Relaxed structures from a DFT study of one Ti atom on free-standing monolayer h-BN with a single N vacancy

They can include metastable forms and reference structures, such as a clean host or a free molecule. Learned potentials proposed many of the starting structures, and made any amorphous part.

A slab (B36N35Ti, net moment 3 μB), relaxed in r2SCAN+rVV10:
72
Lattice="14.9964 0 0 -7.4982 12.9873 0 0 0 14" pbc="T T F"
N 7.497 0.009 5.889
B 6.247 0.731 5.911
B 8.748 0.731 5.911
N 6.247 2.174 5.901
N 8.747 2.174 5.901
B 4.997 2.894 5.937
B 7.497 2.895 5.881
B 9.998 2.894 5.935
N 4.997 4.338 5.892
N 7.497 4.338 5.865
N 9.997 4.338 5.89
B -1.25 5.058 5.946
B 1.248 5.058 5.948
B 3.747 5.059 5.898
B 6.247 5.06 5.87
B 8.747 5.06 5.868
B 11.247 5.059 5.895
N -3.75 6.503 5.867
N -1.25 6.501 5.879
N 1.248 6.501 5.881
N 3.748 6.503 5.871
N 6.247 6.503 5.879
N 8.747 6.503 5.877
B -2.501 7.224 5.869
B -0.001 7.223 5.87
B 2.498 7.224 5.872
B 4.998 7.225 5.889
B 7.497 7.226 5.914
B 9.996 7.225 5.885
N -5 8.667 5.938
N -2.502 8.668 5.877
N -0.001 8.667 5.857
N 2.499 8.668 5.88
N 4.998 8.667 5.941
B -3.752 9.39 5.94
B -1.252 9.389 5.872
B 1.249 9.389 5.873
B 3.749 9.39 5.943
N -1.252 10.832 5.888
N 1.25 10.832 5.89
B -0.001 11.554 5.884
N 4.998 0.009 5.964
N 9.997 0.009 5.964
N 3.75 2.175 6.04
N 11.244 2.175 6.038
N -2.5 4.338 5.953
N -0.001 4.335 6.016
N 2.498 4.338 5.956
N 7.497 8.665 6.013
N -3.753 10.833 6.013
N 3.751 10.833 6.015
B -2.502 11.554 5.953
B 2.5 11.554 5.954
B 3.75 0.73 6.076
B 11.244 0.73 6.075
B 2.499 2.897 6.072
B 12.495 2.897 6.07
B 6.246 9.387 6.053
B 8.748 9.387 6.052
B -0.001 2.899 6.197
B -4.997 11.551 6.192
B 4.994 11.551 6.193
N 2.511 0.01 6.267
N 12.483 0.01 6.267
N -1.259 2.185 6.266
N 1.257 2.185 6.266
N -6.244 10.818 6.252
N 6.242 10.819 6.254
B 1.307 0.765 6.603
B 13.686 0.766 6.603
B 7.497 11.481 6.595
Ti -0.001 0.001 8.143

A slab (B36N35Ti, net moment 1 μB), relaxed in r2SCAN+rVV10:
72
Lattice="14.9964 0 0 -7.4982 12.9873 0 0 0 14" pbc="T T F"
B 6.23 0.712 5.91
B 8.731 0.712 5.909
N 6.23 2.155 5.906
N 8.73 2.155 5.904
B 4.98 2.876 5.941
B 7.48 2.876 5.891
B 9.981 2.876 5.938
N 4.981 4.319 5.906
N 7.48 4.319 5.886
N 9.98 4.319 5.903
B -1.267 5.039 5.95
B 3.731 5.04 5.911
B 6.23 5.041 5.892
B 8.73 5.041 5.89
B 11.23 5.04 5.907
N -1.267 6.482 5.893
N 1.231 6.482 5.894
N 3.731 6.484 5.889
N 6.231 6.484 5.905
N 8.73 6.484 5.904
N 11.23 6.484 5.887
B -2.517 7.205 5.886
B -0.018 7.205 5.884
B 2.482 7.205 5.888
B 4.981 7.206 5.91
B 7.48 7.207 5.939
B 9.98 7.206 5.908
N -2.518 8.649 5.893
N -0.018 8.648 5.871
N 2.483 8.649 5.894
B -1.268 9.37 5.884
B 1.232 9.37 5.884
N -1.269 10.813 5.894
N 1.233 10.813 5.894
B -0.018 11.535 5.887
N -0.018 12.977 5.888
N 3.733 2.156 6.032
N 11.227 2.156 6.029
N -0.018 4.316 6.012
N 2.481 4.319 5.957
N 12.479 4.319 5.954
B 1.231 5.039 5.952
N 4.981 8.648 5.957
N 7.48 8.646 6.03
N 9.98 8.648 5.956
B -3.768 9.371 5.951
B 3.733 9.371 5.952
N -3.77 10.815 6.013
N 3.734 10.815 6.013
B -2.519 11.535 5.952
B 2.483 11.535 5.951
N -2.517 12.978 5.958
N 2.482 12.978 5.955
B 3.733 0.711 6.065
B 11.228 0.711 6.062
B 2.482 2.878 6.064
B 12.479 2.878 6.061
B 6.229 9.369 6.063
B 8.731 9.368 6.062
N 1.239 2.165 6.249
N 13.721 2.165 6.247
B -0.018 2.88 6.183
N 6.226 10.802 6.248
N 8.735 10.802 6.248
B -5.013 11.533 6.184
B 4.978 11.533 6.184
N 4.968 12.979 6.249
N -5.004 12.979 6.251
B 1.29 0.746 6.586
B 13.67 0.746 6.587
B 7.48 11.468 6.581
Ti 7.481 12.974 8.129

A slab (B36N35Ti, net moment 3 μB), relaxed in r2SCAN+rVV10:
72
Lattice="14.9964 0 0 -7.4982 12.9873 0 0 0 14" pbc="T T F"
Ti 7.484 12.978 5.874
B 13.68 0.748 7.421
B 1.302 0.752 7.408
B 7.488 11.475 7.425
N 1.249 2.171 7.75
N -4.994 12.985 7.748
N 13.731 2.168 7.755
B -0.008 2.885 7.817
N 6.234 10.807 7.756
N 8.743 10.809 7.755
B -5.004 11.539 7.817
B 4.986 11.538 7.821
N 4.976 12.984 7.754
B 3.743 0.717 7.933
B 11.236 0.716 7.94
B 2.492 2.884 7.933
B 12.488 2.883 7.939
B 6.238 9.374 7.941
B 8.74 9.375 7.94
N 3.743 2.162 7.963
N 11.237 2.161 7.972
N -0.009 4.321 7.986
N 2.491 4.325 8.04
N 12.489 4.324 8.043
B -1.258 5.044 8.047
B 1.241 5.044 8.046
N 4.99 8.654 8.046
N 7.489 8.652 7.973
N 9.988 8.654 8.043
B -3.759 9.377 8.047
N -3.761 10.82 7.985
N 3.742 10.82 7.992
B -2.51 11.541 8.045
N -2.508 12.983 8.04
N 2.49 12.983 8.046
B 6.239 0.717 8.087
B 8.74 0.717 8.09
N 6.24 2.16 8.089
N 8.74 2.16 8.094
B 4.989 2.881 8.054
B 7.49 2.882 8.105
B 9.99 2.881 8.061
N 4.99 4.325 8.089
N 7.49 4.325 8.11
N 9.989 4.324 8.094
B 3.74 5.046 8.086
B 6.24 5.047 8.105
B 8.74 5.047 8.107
B 11.239 5.045 8.089
N -1.258 6.488 8.104
N 1.241 6.488 8.103
N 3.74 6.489 8.109
N 6.24 6.49 8.094
N 8.739 6.49 8.094
N 11.239 6.489 8.109
B -2.508 7.211 8.11
B -0.009 7.21 8.113
B 2.491 7.21 8.111
B 4.99 7.211 8.09
B 7.489 7.212 8.061
B 9.989 7.212 8.089
N -2.509 8.655 8.104
N -0.009 8.654 8.126
N 2.491 8.655 8.106
B -1.259 9.376 8.113
B 1.241 9.376 8.115
B 3.741 9.376 8.051
N -1.26 10.819 8.103
N 1.242 10.819 8.106
B -0.009 11.54 8.111
B 2.492 11.54 8.051
N -0.009 12.983 8.109

A slab (B36N35Ti, net moment 1 μB), relaxed in r2SCAN+rVV10:
72
Lattice="14.9964 0 0 -7.4982 12.9873 0 0 0 14" pbc="T T F"
Ti 7.478 12.978 5.871
B 1.29 0.745 7.413
B 13.671 0.745 7.418
B 7.481 11.466 7.414
N 1.239 2.165 7.748
N 13.721 2.165 7.751
B -0.018 2.88 7.815
N 6.226 10.801 7.751
N 8.735 10.801 7.753
B -5.014 11.533 7.817
B 4.978 11.532 7.816
N -5.005 12.979 7.75
N 4.969 12.979 7.751
B 3.733 0.711 7.936
B 11.228 0.711 7.937
B 2.482 2.878 7.935
B 12.479 2.878 7.937
B 6.229 9.369 7.939
B 8.731 9.369 7.94
N 3.733 2.156 7.967
N 11.228 2.156 7.97
N -0.018 4.316 7.986
N 2.481 4.319 8.042
N 12.479 4.319 8.044
B -1.267 5.039 8.049
B 1.231 5.039 8.048
N 4.981 8.648 8.046
N 7.48 8.646 7.972
N 9.98 8.649 8.047
B 3.733 9.371 8.049
N -3.77 10.815 7.988
N 3.734 10.815 7.987
B -2.519 11.535 8.048
B 2.483 11.535 8.048
N -2.518 12.978 8.042
N 2.482 12.978 8.043
B 6.23 0.712 8.089
B 8.731 0.712 8.09
N 6.23 2.155 8.094
N 8.73 2.155 8.095
B 4.98 2.876 8.059
B 7.48 2.876 8.108
B 9.981 2.876 8.061
N 4.981 4.319 8.094
N 7.48 4.319 8.115
N 9.98 4.319 8.096
B 3.731 5.04 8.09
B 6.23 5.041 8.11
B 8.73 5.041 8.111
B 11.23 5.04 8.092
N -1.267 6.482 8.107
N 1.231 6.482 8.106
N 3.731 6.484 8.112
N 6.231 6.484 8.097
N 8.73 6.484 8.098
N 11.23 6.484 8.113
B -2.517 7.205 8.114
B -0.018 7.205 8.116
B 2.482 7.205 8.113
B 4.981 7.206 8.092
B 7.48 7.207 8.063
B 9.979 7.206 8.093
N -2.518 8.649 8.108
N -0.018 8.648 8.129
N 2.483 8.649 8.107
B -3.768 9.371 8.05
B -1.268 9.37 8.117
B 1.232 9.37 8.116
N -1.269 10.813 8.106
N 1.233 10.813 8.106
B -0.018 11.535 8.112
N -0.018 12.977 8.11

A slab (B36N35Ti, net moment 3 μB), relaxed in r2SCAN+rVV10:
72
Lattice="14.9964 0 0 -7.4982 12.9873 0 0 0 14" pbc="T T F"
B 7.402 12.933 6.161
B 13.696 0.824 6.82
B 7.561 11.45 6.819
N 12.481 0.026 6.986
N 6.263 10.797 6.985
B 5.02 11.557 7.019
B 11.249 0.738 7.205
B 6.263 9.374 7.204
N 3.774 10.838 7.184
N 10.009 0.013 7.292
N -1.254 2.213 7.253
N 11.253 2.182 7.335
N 5.015 8.663 7.291
N 7.515 8.655 7.334
B 3.772 9.396 7.272
N -6.209 10.796 7.251
B 2.524 11.557 7.273
N 5.035 0.001 7.443
N 7.522 0.009 7.417
B 6.275 0.729 7.439
B 8.765 0.733 7.38
N 8.759 2.175 7.422
N 1.235 2.276 7.45
B 10.005 2.898 7.425
B 12.491 2.917 7.384
B -0.006 2.962 7.356
N 0 4.389 7.438
N 2.518 4.361 7.443
B 3.768 5.071 7.439
N 3.768 6.511 7.416
N 6.262 6.499 7.421
B 2.522 7.237 7.414
B 5.016 7.226 7.379
B 7.512 7.217 7.424
N 2.524 8.677 7.364
B 1.275 9.395 7.394
B 8.771 9.36 7.383
N -3.698 10.794 7.437
N 1.277 10.835 7.364
B -4.937 11.503 7.353
B -2.464 11.543 7.45
B 0.029 11.554 7.414
N -4.91 12.92 7.446
B 3.783 0.717 7.45
N 3.756 2.169 7.462
N 6.261 2.172 7.453
B 2.512 2.919 7.452
B 5.007 2.892 7.456
B 7.508 2.894 7.454
N 5.011 4.337 7.452
N 7.509 4.336 7.476
N 10.007 4.339 7.506
N -2.494 4.352 7.508
B -1.248 5.086 7.49
B 1.266 5.083 7.45
B 6.26 5.057 7.453
B 8.757 5.057 7.501
B 11.253 5.064 7.53
N -1.235 6.519 7.523
N 1.271 6.521 7.46
N 8.76 6.498 7.505
B -2.484 7.225 7.54
B 0.02 7.235 7.482
B 10.012 7.215 7.529
N -4.977 8.653 7.507
N -2.471 8.66 7.522
N 0.026 8.674 7.463
B -3.718 9.365 7.489
B -1.223 9.388 7.482
N -1.216 10.828 7.46
N -3.735 6.503 7.557
Ti 0.848 0.489 7.839

A slab (B36N35Ti, net moment 3 μB), relaxed in r2SCAN+rVV10:
72
Lattice="14.9964 0 0 -7.4982 12.9873 0 0 0 14" pbc="T T F"
B -5.564 12.812 5.813
Ti 0.405 0.839 6.645
N -4.88 12.841 7.051
B 3.774 0.711 7.447
B 7.535 11.611 7.409
N 3.727 2.151 7.556
N 6.266 10.864 7.587
B -4.972 11.481 7.647
N 4.995 0.002 7.738
N 1.214 2.239 7.709
B 2.47 2.894 7.696
B 4.975 2.886 7.72
B 6.238 0.732 7.839
N 6.231 2.174 7.804
N 4.983 4.333 7.8
B 3.738 5.066 7.848
N 5 8.685 7.818
B 6.253 9.419 7.751
N -6.245 10.846 7.773
B 5.001 11.548 7.768
N 7.483 0.012 7.949
N 12.456 0.005 7.933
B 13.672 0.711 7.854
N 13.728 2.171 7.948
B 7.478 2.901 7.912
N 2.493 4.343 7.867
N 7.482 4.343 7.93
B 6.231 5.062 7.871
N 3.744 6.512 7.892
N 6.238 6.509 7.881
B 4.994 7.239 7.861
B 7.485 7.238 7.934
N 2.496 8.674 7.949
N 7.491 8.682 7.875
B 3.746 9.393 7.861
B 8.736 9.408 7.942
N 3.748 10.837 7.857
B -2.496 11.548 7.893
N 9.974 0.013 7.993
B 8.727 0.736 7.982
B 11.214 0.735 8.012
N 8.727 2.179 7.992
B 0.003 2.935 7.957
B 1.248 5.065 8.017
B 8.728 5.069 8.022
N 8.732 6.512 8.034
B 2.495 7.23 7.963
B 1.247 9.392 8.015
N -3.741 10.82 7.953
N -1.253 10.834 8.014
N 1.246 10.836 7.995
B -0.004 11.556 7.988
B 2.496 11.556 7.951
N 11.227 2.179 8.062
B 9.974 2.904 8.053
B 12.472 2.906 8.058
N 9.978 4.346 8.085
N 12.481 4.345 8.144
N -0.016 4.364 8.109
B 11.228 5.068 8.143
N 1.247 6.51 8.053
B -0.004 7.228 8.123
B 9.98 7.235 8.108
N -0.003 8.672 8.1
N 9.983 8.679 8.087
B -3.756 9.384 8.096
B -1.255 9.391 8.103
B -1.264 5.074 8.16
N -1.26 6.513 8.185
N 11.231 6.511 8.173
B -2.511 7.23 8.187
N -2.506 8.671 8.166

A slab (B36N35Ti, net moment 3 μB), relaxed in r2SCAN+rVV10:
72
Lattice="14.9964 0 0 -7.4982 12.9873 0 0 0 14" pbc="T T F"
B -0.813 1.76 5.815
Ti 6.567 12.915 6.642
N -1.184 2.343 7.048
B 1.17 0.72 7.408
B 12.492 2.914 7.443
N 11.268 2.154 7.552
B 0.04 2.943 7.646
N -5.046 12.983 7.585
B 3.711 0.707 7.749
B 11.253 0.693 7.692
B 10.007 2.867 7.717
N 12.496 4.327 7.735
N 4.949 12.92 7.704
B 8.738 0.706 7.846
N 1.225 2.157 7.772
N 8.75 2.151 7.797
N 9.996 4.311 7.801
B 11.241 5.038 7.836
B -5.005 11.546 7.766
N -2.525 12.976 7.816
B 6.229 0.707 7.859
N 3.73 2.148 7.872
N 6.239 2.15 7.878
B 2.478 2.862 7.94
B 4.984 2.865 7.931
B 7.495 2.867 7.868
N 7.492 4.31 7.928
B 8.744 5.027 7.91
B -1.256 5.053 7.89
N 11.243 6.476 7.947
B -3.759 9.372 7.95
N -3.762 10.816 7.855
N -1.263 10.814 7.948
N 6.251 10.806 7.947
N 8.763 10.786 7.932
B -2.511 11.536 7.859
B 7.544 11.487 7.853
N -0.015 12.976 7.89
N 2.489 12.977 7.865
N -0.003 4.339 7.951
N 4.989 4.307 8.032
B 6.241 5.026 8.019
N -1.259 6.487 8.012
N 8.743 6.47 7.99
B -2.51 7.207 7.986
B 9.994 7.191 7.98
N 9.996 8.633 7.991
N -2.51 8.65 7.993
B 8.751 9.345 8.011
B -1.26 9.373 8.013
B -0.013 11.535 7.961
B 2.486 11.537 8.016
B 4.953 11.524 7.955
N 2.487 4.308 8.084
B 1.248 5.045 8.093
B 3.739 5.027 8.105
N 6.242 6.47 8.082
B -0.009 7.207 8.101
B 4.992 7.192 8.141
B 7.493 7.188 8.051
N -0.012 8.65 8.098
N 4.992 8.638 8.141
N 7.494 8.635 8.06
B 1.238 9.371 8.121
B 6.242 9.35 8.056
N 1.236 10.814 8.052
N 3.725 10.794 8.107
N 1.24 6.484 8.164
N 3.74 6.473 8.171
B 2.491 7.199 8.185
N 2.486 8.641 8.184
B 3.734 9.358 8.159

A slab (B36N35Ti, net moment 3 μB), relaxed in r2SCAN+rVV10:
72
Lattice="14.9964 0 0 -7.4982 12.9873 0 0 0 14" pbc="T T F"
B -7.395 12.924 6.163
B 1.306 0.817 6.825
B 7.44 11.442 6.823
N 2.52 0.02 6.998
N 8.738 10.789 6.995
B -5.016 11.55 7.033
B 3.751 0.731 7.224
B 8.737 9.367 7.219
N -3.771 10.831 7.205
N 4.99 0.006 7.316
N 1.258 2.207 7.26
N 7.485 8.648 7.35
N 9.985 8.657 7.312
B -3.768 9.389 7.295
N 6.212 10.788 7.252
B -2.521 11.55 7.297
N 7.478 0.002 7.442
B 6.235 0.726 7.406
N 3.747 2.175 7.357
N 6.241 2.168 7.449
N -1.232 2.27 7.443
B 2.509 2.91 7.402
B 0.009 2.955 7.36
N 8.738 6.492 7.445
N 11.232 6.504 7.439
B -2.518 7.23 7.44
B 7.488 7.21 7.448
B 9.983 7.219 7.402
N -2.52 8.67 7.391
B -1.272 9.388 7.424
B 6.229 9.353 7.395
N -1.274 10.829 7.393
N 3.702 10.787 7.45
B -0.026 11.547 7.441
B 4.94 11.495 7.355
N 4.914 12.913 7.441
B 8.725 0.722 7.458
B 11.217 0.71 7.453
N 8.739 2.165 7.473
N 11.244 2.162 7.466
B 4.995 2.891 7.452
B 7.491 2.887 7.479
B 9.993 2.885 7.47
B 12.488 2.912 7.454
N 2.497 4.344 7.532
N 4.993 4.332 7.536
N 7.491 4.329 7.503
N 9.989 4.33 7.472
N -2.515 4.354 7.456
N 0.003 4.382 7.454
B 6.243 5.05 7.53
B 8.74 5.05 7.478
B -1.262 5.077 7.468
B 1.251 5.079 7.515
B 11.232 5.064 7.458
N -1.267 6.514 7.486
N 6.24 6.491 7.532
B -0.016 7.229 7.513
N 4.981 8.646 7.527
N -0.023 8.667 7.496
B 1.226 9.381 7.513
B 3.722 9.358 7.51
N 1.22 10.821 7.486
B 2.467 11.536 7.466
N 2.467 12.982 7.455
B 3.746 5.057 7.559
N 1.238 6.512 7.555
N 3.738 6.496 7.589
B 2.487 7.218 7.572
B 4.988 7.208 7.557
N 2.474 8.653 7.553
Ti 14.152 0.485 7.837
